Relaxed surfaces of KMn5Ge3 (Cmcm)

Miller indices refer to the conventional cell with roughly a = 4.0 Å, b = 13.6 Å, c = 12.8 Å. A slab's termination, or an adsorbate's site, needn't be the most stable one. Unless it was free, the lattice is the bulk crystal's, which may come from another functional.

A (112) slab (48 Ge, 16 K and 80 Mn atoms), relaxed in r2SCAN with the first 56 atoms held:
144
Lattice="14.1273 0 0 -2.2589 14.9418 0 0 0 28.4914" pbc="T T F"
Mn 3.778 14.074 11.933
Mn 10.842 14.074 11.933
Ge 1.568 12.646 12.027
Ge 8.631 12.646 12.027
Mn 0.259 3.622 12.118
Mn 7.323 3.622 12.118
K 2.647 0.851 12.168
K 9.711 0.851 12.168
Ge 2.187 8.423 12.337
Ge 9.25 8.423 12.337
Ge 2.697 4.184 12.62
Ge 9.761 4.184 12.62
Ge 5.783 5.642 12.808
Ge 12.847 5.642 12.808
Ge 6.293 1.402 13.091
Ge 13.357 1.402 13.091
Mn 1.157 6.203 13.31
Mn 8.221 6.203 13.31
K -1.231 8.974 13.26
K 5.833 8.974 13.26
Ge 4.654 12.121 13.401
Ge 11.717 12.121 13.401
Mn 2.443 10.693 13.495
Mn 9.507 10.693 13.495
Mn 4.907 3.424 13.832
Mn 11.971 3.424 13.832
Mn 0.028 12.296 14.133
Mn 7.091 12.296 14.133
Mn 3.675 5.895 14.359
Mn 10.739 5.895 14.359
Mn 2.546 13.366 14.359
Mn 9.609 13.366 14.359
Mn -2 14.436 14.584
Mn 5.064 14.436 14.584
Mn 2.443 8.366 14.885
Mn 9.507 8.366 14.885
Mn 4.907 1.097 15.222
Mn 11.971 1.097 15.222
Ge 0.438 14.611 15.317
Ge 7.502 14.611 15.317
Mn 6.193 5.587 15.407
Mn 13.257 5.587 15.407
K 1.518 2.816 15.457
K 8.581 2.816 15.457
Ge 1.057 10.388 15.626
Ge 8.121 10.388 15.626
Ge 1.568 6.149 15.909
Ge 8.631 6.149 15.909
Ge 4.654 7.607 16.097
Ge 11.717 7.607 16.097
Ge 5.164 3.367 16.38
Ge 12.228 3.367 16.38
K 4.704 10.939 16.549
K 11.767 10.939 16.549
Mn 0.028 8.168 16.599
Mn 7.091 8.168 16.599
Mn 4.485 9.148 8.044
Mn 11.549 9.148 8.044
Mn 5.932 1.783 8.137
Mn 12.995 1.783 8.137
Mn 0.024 10.701 8.203
Mn 7.088 10.701 8.203
Mn 4.792 4.486 8.465
Mn 11.856 4.486 8.465
Ge 2.499 10.701 8.732
Ge 9.563 10.701 8.732
Mn 4.726 11.994 8.695
Mn 11.79 11.994 8.695
K 1.469 13.893 8.667
K 8.532 13.893 8.667
Ge 3.708 6.645 8.935
Ge 10.772 6.645 8.935
Mn 1.381 1.702 9.287
Mn 8.444 1.702 9.287
Ge 3.785 2.269 9.319
Ge 10.848 2.269 9.319
Ge -0.058 3.782 9.5
Ge 7.006 3.782 9.5
Ge -2.127 14.409 9.484
Ge 4.937 14.409 9.484
K 0.119 7.107 9.688
K 7.183 7.107 9.688
Mn 2.39 4.425 9.896
Mn 9.453 4.425 9.896
Mn 3.41 8.781 10.247
Mn 10.474 8.781 10.247
Ge -1.376 10.106 10.251
Ge 5.688 10.106 10.251
Mn 6.032 1.514 10.622
Mn 13.096 1.514 10.622
Mn 1.092 10.346 10.901
Mn 8.155 10.346 10.901
Mn 4.81 3.923 11.12
Mn 11.873 3.923 11.12
Mn 3.602 11.374 11.132
Mn 10.665 11.374 11.132
Mn -0.914 12.54 11.189
Mn 6.15 12.54 11.189
Mn 3.596 6.415 11.522
Mn 10.659 6.415 11.522
Ge 3.554 14.051 16.729
Ge 10.618 14.051 16.729
Mn 1.25 12.648 16.939
Mn 8.314 12.648 16.939
Mn 3.787 5.357 17.111
Mn 10.851 5.357 17.111
Mn -1.023 14.222 17.248
Mn 6.04 14.222 17.248
Mn 3.734 0.413 17.544
Mn 10.797 0.413 17.544
Mn 2.536 7.768 17.647
Mn 9.6 7.768 17.647
Mn 6.207 1.5 17.775
Mn 13.271 1.5 17.775
Mn 1.284 10.28 18.249
Mn 8.347 10.28 18.249
Ge 1.576 1.539 18.496
Ge 8.639 1.539 18.496
Mn 3.744 2.993 18.708
Mn 10.807 2.993 18.708
Mn 5.015 7.509 18.699
Mn 12.079 7.509 18.699
Ge -0.376 12.442 19.097
Ge 6.688 12.442 19.097
Ge 0.365 8.021 19.197
Ge 7.428 8.021 19.197
K 0.151 4.602 19.263
K 7.215 4.602 19.263
Ge 3.521 9.612 19.301
Ge 10.585 9.612 19.301
Mn 4.651 14.44 19.439
Mn 11.715 14.44 19.439
Ge 3.555 5.499 19.574
Ge 10.619 5.499 19.574
Mn -1.115 10.085 19.637
Mn 5.949 10.085 19.637
Ge 4.826 0.901 19.897
Ge 11.89 0.901 19.897
Mn 0.34 14.699 19.904
Mn 7.404 14.699 19.904
Mn 2.521 7.566 20.346
Mn 9.584 7.566 20.346
K 2.491 12.189 21.104
K 9.555 12.189 21.104

A (112) slab (48 Ge, 16 K and 80 Mn atoms), relaxed in r2SCAN with the first 60 atoms held:
144
Lattice="14.1273 0 0 -2.2589 14.9418 0 0 0 28.7171" pbc="T T F"
Mn 4.907 12.109 11.933
Mn 11.971 12.109 11.933
Ge 2.697 10.681 12.027
Ge 9.761 10.681 12.027
Mn 1.389 1.657 12.118
Mn 8.452 1.657 12.118
K 1.518 13.828 12.168
K 8.581 13.828 12.168
Ge 3.316 6.458 12.337
Ge 10.38 6.458 12.337
Ge 3.826 2.219 12.62
Ge 10.89 2.219 12.62
Ge -0.151 3.677 12.808
Ge 6.912 3.677 12.808
Ge -1.9 14.379 13.091
Ge 5.164 14.379 13.091
Mn 2.287 4.238 13.31
Mn 9.35 4.238 13.31
K -0.101 7.009 13.26
K 6.962 7.009 13.26
Ge -1.281 10.156 13.401
Ge 5.783 10.156 13.401
Mn 3.573 8.728 13.495
Mn 10.636 8.728 13.495
Mn 6.037 1.459 13.832
Mn 13.101 1.459 13.832
Mn 1.157 10.331 14.133
Mn 8.221 10.331 14.133
Mn 4.805 3.93 14.359
Mn 11.868 3.93 14.359
Mn 3.675 11.401 14.359
Mn 10.739 11.401 14.359
Mn -0.87 12.471 14.584
Mn 6.193 12.471 14.584
Mn 3.573 6.401 14.885
Mn 10.636 6.401 14.885
Mn 3.778 14.074 15.222
Mn 10.842 14.074 15.222
Ge 1.568 12.646 15.317
Ge 8.631 12.646 15.317
Mn 0.259 3.622 15.407
Mn 7.323 3.622 15.407
K 2.647 0.851 15.457
K 9.711 0.851 15.457
Ge 2.187 8.423 15.626
Ge 9.25 8.423 15.626
Ge 2.697 4.184 15.909
Ge 9.761 4.184 15.909
Ge 5.783 5.642 16.097
Ge 12.847 5.642 16.097
Ge 6.293 1.402 16.38
Ge 13.357 1.402 16.38
K -1.231 8.974 16.549
K 5.833 8.974 16.549
Mn 1.157 6.203 16.599
Mn 8.221 6.203 16.599
Ge 4.654 12.121 16.69
Ge 11.717 12.121 16.69
Mn 2.443 10.693 16.784
Mn 9.507 10.693 16.784
Mn 12.705 7.197 8.05
Mn 11.821 14.756 8.131
Mn 1.192 8.799 8.268
Mn 5.957 2.228 8.379
Mn 8.249 8.869 8.41
Mn 12.948 2.52 8.454
K 2.79 12.047 8.515
Ge 10.738 8.773 8.713
Mn -1.161 10.048 8.714
K 9.683 11.963 8.732
Ge 3.635 8.802 8.836
Mn 5.803 10.124 8.801
Ge 11.91 4.694 8.934
Ge 4.85 4.268 9.131
Mn 7.21 14.686 9.139
Mn 0.26 14.68 9.214
Ge 11.916 0.32 9.294
Ge 4.921 0.241 9.465
Ge 1.027 1.781 9.49
K 8.255 5.174 9.536
Ge -0.98 12.456 9.481
Ge 8.102 1.846 9.556
K 1.267 5.099 9.705
Ge 6.289 12.392 9.727
Mn 10.542 2.481 9.919
Mn 3.436 2.308 10.042
Mn 4.652 6.71 10.021
Mn 11.593 6.825 10.238
Ge 6.796 8.137 10.228
Ge -0.246 8.12 10.257
Mn 4.867 14.514 10.496
Mn -2.173 14.482 10.615
Mn 2.215 8.352 10.947
Mn 9.299 8.38 10.936
Mn 12.987 1.948 11.113
Mn 5.931 2.072 11.078
Mn 11.808 9.416 11.128
Mn 4.73 9.352 11.159
Mn 0.239 10.561 11.187
Mn 7.293 10.501 11.266
Mn 11.791 4.455 11.515
Mn 4.685 4.455 11.619
Mn 11.988 3.405 17.098
Mn 4.882 3.405 17.203
Mn 0.048 12.241 17.53
Mn 7.121 12.301 17.451
Mn 10.742 5.788 17.639
Mn 3.686 5.913 17.604
Mn 2.606 13.386 17.59
Mn 9.684 13.45 17.558
Mn -1.929 14.45 17.77
Mn 5.115 14.422 17.781
Mn 2.46 8.32 18.102
Mn 9.547 8.288 18.221
Mn 5.08 1.035 18.479
Ge 0.533 14.682 18.46
Ge 7.619 14.665 18.489
Mn 12.021 1.151 18.696
Mn 13.237 5.552 18.675
Mn 6.131 5.379 18.799
K 1.278 2.761 19.013
Ge 8.126 10.411 18.99
K 8.418 2.687 19.181
Ge 8.571 6.015 19.162
Ge 1.518 6.079 19.227
Ge 1.267 10.346 19.236
Ge 11.752 7.62 19.252
Ge 4.757 7.54 19.423
Mn 0.027 8.123 19.503
Ge 11.823 3.593 19.586
Mn 7.204 8.116 19.578
Ge 4.763 3.166 19.784
Mn 8.611 12.678 19.916
Ge 10.779 14.001 19.881
K 4.731 10.839 19.985
Mn 1.448 12.754 20.003
Ge 3.677 14.03 20.004
K 11.624 10.755 20.202
Mn 3.725 5.34 20.263
Mn 10.716 5.633 20.338
Mn 6.165 13.934 20.308
Mn -0.905 14.003 20.449
Mn 2.593 8.047 20.586
Mn 3.968 0.663 20.667

A (021) slab (24 Ge, 8 K and 40 Mn atoms), relaxed in r2SCAN:
72
Lattice="3.9945 0 0 0 29.0131 0 0 0 27.542" pbc="T T F"
Mn 0 0.294 8.047
K 1.997 10.72 8.28
K 0 25.172 8.369
Mn 0 7.535 8.934
Ge 0 13.302 8.912
Ge 1.997 27.819 8.917
Ge 1.997 5.897 8.998
Ge 0 20.428 9.019
Mn 1.997 22.062 8.985
Mn 1.997 1.232 9.515
Mn 0 15.722 9.48
Mn 1.997 14.015 10.382
Mn 1.997 3.747 10.475
Mn 0 18.251 10.472
Ge 0 2.141 10.635
Mn 0 28.451 10.583
Ge 1.997 16.693 10.691
Mn 0 5.63 10.769
Ge 0 9.277 10.843
Mn 1.997 20.098 10.766
Ge 1.997 23.809 10.896
Mn 1.997 7.659 10.973
Mn 0 11.931 11.037
Mn 0 22.163 11.024
Mn 1.997 26.439 11.112
Mn 1.997 10.087 12.214
Mn 0 24.55 12.311
Ge 1.997 5.445 12.448
Ge 0 19.948 12.453
Ge 1.997 12.639 12.6
Ge 0 27.103 12.718
Mn 0 3.772 12.756
Mn 1.997 18.262 12.76
K 1.997 0.713 13.346
K 0 15.249 13.266
Mn 0 11.374 13.736
Mn 1.997 25.813 13.811
K 0 7.464 14.199
K 1.997 21.941 14.283
Mn 1.997 4.404 14.783
Ge 1.997 10.085 14.829
Mn 0 18.928 14.791
Ge 0 24.551 14.948
Ge 0 2.733 15.092
Ge 1.997 17.242 15.098
Mn 1.997 12.639 15.237
Mn 0 27.103 15.333
Mn 0 10.749 16.435
Mn 1.997 15.026 16.526
Mn 1.997 25.261 16.511
Mn 0 0.52 16.571
Ge 0 13.38 16.652
Ge 1.997 27.915 16.703
Mn 1.997 2.55 16.771
Mn 0 17.091 16.785
Ge 1.997 6.037 16.901
Ge 0 20.497 16.859
Mn 1.997 8.736 16.964
Mn 0 4.432 17.063
Mn 1.997 18.939 17.08
Mn 0 23.176 17.167
Mn 0 6.942 18.032
Mn 1.997 21.47 18.069
Ge 0 2.285 18.543
Ge 1.997 16.761 18.53
Mn 1.997 0.648 18.609
Ge 0 9.37 18.631
Mn 0 15.127 18.564
Ge 1.997 23.891 18.637
K 1.997 12.016 19.178
K 0 26.475 19.267
Mn 1.997 7.883 19.502
